Relaxed structures: P63/mmc Ti(0001) on P63/m Si3N4(10-10)

6 cells of Ti(0001) on 2 of Si3N4(10-10), with [11-20] along [0001]; the film is strained by −0.2% and −0.9% in the plane and +0.4% along its normal. The learned potential PET-MAD placed the film on the substrate, for up to three pairs of terminations. DFT then relaxed up to 6 Å on each side of the interface, with the rest of the substrate held and the rest of the film rigid, and the same atoms of each slab alone.

The interface (N48Si36Ti30), relaxed in r2SCAN+rVV10:
114
Lattice="2.9027 0 0 0 15.1942 0 0 0 43.2" pbc="T T F"
N 2.179 3.792 7.185
N 2.179 11.389 7.185
N 2.175 6.566 7.303
N 2.175 14.164 7.303
Si 0.724 7.366 7.364
Si 0.724 14.963 7.364
N 0.725 1.39 7.486
N 0.725 8.987 7.486
Si 2.177 2.332 7.891
Si 2.177 9.929 7.891
Si 2.178 5.009 8.258
Si 2.178 12.606 8.258
N 0.726 5.274 9.213
N 0.726 12.871 9.213
N 2.177 2.349 9.647
N 2.177 9.946 9.647
Si 0.726 2.409 10.59
Si 0.726 10.006 10.59
Si 0.724 5.399 10.95
Si 0.724 12.996 10.95
N 2.175 6.233 11.392
N 2.175 13.831 11.392
N 0.725 1.015 11.608
N 0.725 3.803 11.614
N 0.725 8.612 11.608
N 0.725 11.4 11.614
Si 2.177 0.215 12.101
Si 2.177 7.812 12.101
Si 0.726 3.583 13.337
Si 0.726 11.18 13.337
N 2.177 0 13.815
N 2.177 2.776 13.836
N 2.177 7.597 13.815
N 2.177 10.373 13.836
N 0.726 5.169 14.037
N 0.726 12.766 14.037
Si 2.177 6.005 14.486
Si 2.177 13.602 14.486
Si 2.177 1.377 14.859
Si 2.177 8.974 14.859
N 0.726 1.406 15.807
N 0.726 9.003 15.807
N 2.177 6.191 16.209
N 2.177 13.788 16.209
Si 0.726 6.22 17.158
Si 0.726 13.817 17.158
Si 0.726 1.592 17.531
Si 0.726 9.189 17.531
N 2.177 2.428 17.98
N 2.177 10.025 17.98
N 0.726 0 18.201
N 0.726 4.821 18.181
N 0.726 7.597 18.201
N 0.726 12.418 18.181
Si 2.177 4.014 18.68
Si 2.177 11.611 18.68
Si 0.726 7.382 19.916
Si 0.726 14.979 19.916
N 2.173 3.821 20.393
N 2.175 6.582 20.448
N 2.181 11.418 20.393
N 2.179 14.179 20.447
N 0.733 1.387 20.562
N 0.718 8.984 20.562
Si 2.186 2.216 21.015
Si 2.168 9.813 21.015
Si 2.166 5.176 21.475
Si 2.189 12.773 21.475
N 0.712 5.192 22.446
N 0.74 12.789 22.446
N 2.198 2.392 22.721
N 2.156 9.989 22.721
Si 0.748 2.274 23.649
Si 0.704 9.871 23.649
Si 0.7 5.101 24.19
Si 0.752 12.698 24.19
N 0.77 0.71 24.368
N 0.682 8.307 24.369
N 0.734 3.507 24.847
N 2.145 5.874 24.779
N 0.718 11.104 24.847
N 2.21 13.471 24.779
Si 2.223 0.047 25.104
Si 2.132 7.644 25.105
Ti 2.211 3.453 26.468
Ti 2.144 11.05 26.469
Ti 0.81 1.034 27.015
Ti 0.642 8.631 27.015
Ti 2.036 6.152 27.126
Ti 2.319 13.749 27.125
Ti 0.85 4.487 28.857
Ti 0.603 12.085 28.858
Ti 2.483 2.086 29.165
Ti 1.875 9.684 29.164
Ti 0.293 7.16 29.312
Ti 1.162 14.758 29.311
Ti 1.456 1.087 31.51
Ti 0.004 3.62 31.51
Ti 1.456 6.152 31.51
Ti 0.004 8.684 31.51
Ti 1.456 11.217 31.51
Ti 0.004 13.749 31.51
Ti 0 1.942 33.876
Ti 1.451 4.474 33.876
Ti 0 7.007 33.876
Ti 1.451 9.539 33.876
Ti 0 12.071 33.876
Ti 1.451 14.604 33.876
Ti 1.45 1.09 36.055
Ti 2.901 3.622 36.055
Ti 1.45 6.155 36.055
Ti 2.901 8.687 36.055
Ti 1.45 11.219 36.055
Ti 2.901 13.752 36.055

The strained slab of P63/mmc Ti(0001) alone (Ti30), relaxed in r2SCAN+rVV10:
30
Lattice="2.9027 0 0 0 15.1942 0 0 0 22.4" pbc="T T F"
Ti 1.46 1.031 6.674
Ti 0.011 3.564 6.673
Ti 1.461 6.097 6.673
Ti 0.009 8.628 6.674
Ti 1.458 11.161 6.672
Ti 0.006 13.693 6.673
Ti 0.009 1.882 8.835
Ti 1.463 4.415 8.835
Ti 0.011 6.947 8.836
Ti 1.463 9.48 8.835
Ti 0.009 12.011 8.834
Ti 1.459 14.544 8.835
Ti 1.461 1.011 11.203
Ti 0.01 3.543 11.203
Ti 1.461 6.075 11.203
Ti 0.01 8.608 11.203
Ti 1.461 11.14 11.203
Ti 0.01 13.672 11.203
Ti 0.006 1.865 13.568
Ti 1.457 4.398 13.568
Ti 0.006 6.93 13.568
Ti 1.457 9.462 13.568
Ti 0.006 11.995 13.568
Ti 1.457 14.527 13.568
Ti 1.455 1.013 15.747
Ti 0.004 3.546 15.747
Ti 1.455 6.078 15.747
Ti 0.004 8.61 15.747
Ti 1.455 11.143 15.747
Ti 0.004 13.675 15.747
